Relaxed crystal structures

Fe(SO4)(OH) (C2/c), relaxed in r2SCAN+U:
{"group": "C2/c", "cell": {"a": 7.432, "b": 7.176, "c": 7.371, "beta": 119.79}, "sites": [["Fe", "4a", 0, 0, 0], ["H", "4e", 0, 0.229, 0.25], ["S", "4e", 0, 0.6165, 0.25], ["O", "4e", 0, 0.0938, 0.25], ["O", "8f", 0.0028, 0.2658, 0.916], ["O", "8f", 0.1818, 0.4927, 0.3396]]}

Fe4O5(OH)3 (Pm), relaxed in r2SCAN+U:
{"group": "Pm", "cell": {"a": 9.984, "b": 2.96, "c": 4.65, "beta": 87.14}, "sites": [["Fe", "1a", 0.862, 0, 0.05], ["Fe", "1b", 0.1481, 0.5, 1.0201], ["Fe", "1b", 0.6561, 0.5, 0.5723], ["Fe", "1a", 0.3613, 0, 0.4968], ["O", "1a", 0.2114, 0, 0.792], ["O", "1b", 0.8086, 0.5, 0.3053], ["O", "1b", 0.3044, 0.5, 0.2628], ["O", "1a", 0.7051, 0, 0.8186], ["O", "1a", 0.0588, 0, 0.2147], ["O", "1b", 0.9571, 0.5, 0.8119], ["O", "1b", 0.4527, 0.5, 0.7378], ["O", "1a", 0.5606, 0, 0.3332], ["H", "1b", 0.9464, 0.5, 0.6051], ["H", "1b", 0.4203, 0.5, 0.9402], ["H", "1a", 0.5931, 0, 0.1296]]}

Fe2(SO4)2(OH)·H2O (P1), relaxed in r2SCAN+U:
{"group": "P1", "cell": {"a": 5.214, "b": 5.113, "c": 7.67, "alpha": 110.84, "beta": 109.73, "gamma": 91.61}, "sites": [["Fe", "1a", 0, 0, 0], ["Fe", "1a", -0.0057, -0.0123, 0.4584], ["S", "1a", 0.3763, 0.6358, 0.2179], ["S", "1a", 0.6302, 0.3346, 0.7326], ["O", "1a", 0.9141, 0.13, 0.2311], ["O", "1a", 0.1377, 0.8565, 0.7371], ["O", "1a", 0.6734, 0.1194, 0.8269], ["O", "1a", 0.3309, 0.843, 0.1202], ["O", "1a", 0.75, 0.2715, 0.5783], ["O", "1a", 0.2566, 0.7026, 0.3726], ["O", "1a", 0.6773, 0.6421, 0.3065], ["O", "1a", 0.3282, 0.3239, 0.6477], ["O", "1a", 0.2527, 0.3477, 0.0592], ["O", "1a", 0.7558, 0.6194, 0.8909], ["H", "1a", 0.8188, 0.2927, 0.2506], ["H", "1a", 0.1521, 0.6544, 0.691], ["H", "1a", 0.3313, 0.951, 0.7947]]}

Fe2O3(OH) (C2/m), relaxed in r2SCAN+U:
{"group": "C2/m", "cell": {"a": 9.782, "b": 5.864, "c": 4.426, "beta": 85.95}, "sites": [["Fe", "2a", 0, 0, 0], ["Fe", "2b", 0, 0.5, 0], ["Fe", "4f", 0.25, 0.25, 0.5], ["O", "4i", 0.1714, 0, 0.2779], ["O", "4i", 0.3205, 0, 0.7615], ["O", "8j", 0.0833, 0.2623, 0.7741], ["H", "4i", 0.2604, 0, 0.9556]]}

Fe2O(SO4)2(OH)·H2O (P1), relaxed in r2SCAN+U:
{"group": "P1", "cell": {"a": 6.348, "b": 6.288, "c": 7.047, "alpha": 63.54, "beta": 62.36, "gamma": 90.41}, "sites": [["Fe", "1a", 0.818, 0.818, 0.364], ["Fe", "1a", 0.1718, 0.1776, 0.6486], ["S", "1a", 0.2673, 0.7621, 0.4771], ["S", "1a", 0.7639, 0.2553, 0.4873], ["O", "1a", 0.6589, 0.667, 0.6659], ["O", "1a", 0.3913, 0.3909, 0.2537], ["O", "1a", 0.0406, -0.0055, -0.0023], ["O", "1a", 0.1673, 0.887, 0.3167], ["O", "1a", 0.8123, 0.1559, 0.3212], ["O", "1a", 0.5333, 0.7972, 0.3079], ["O", "1a", 0.8903, 0.5211, 0.3251], ["O", "1a", 0.4974, 0.2158, 0.6472], ["O", "1a", 0.1386, 0.4969, 0.643], ["O", "1a", 0.8611, 0.1302, 0.6524], ["O", "1a", 0.2367, 0.8713, 0.6311], ["H", "1a", 0.1934, -0.0219, -0.0043], ["H", "1a", 0.5058, 0.5495, 0.1696], ["H", "1a", 0.4022, 0.3578, 0.1286]]}
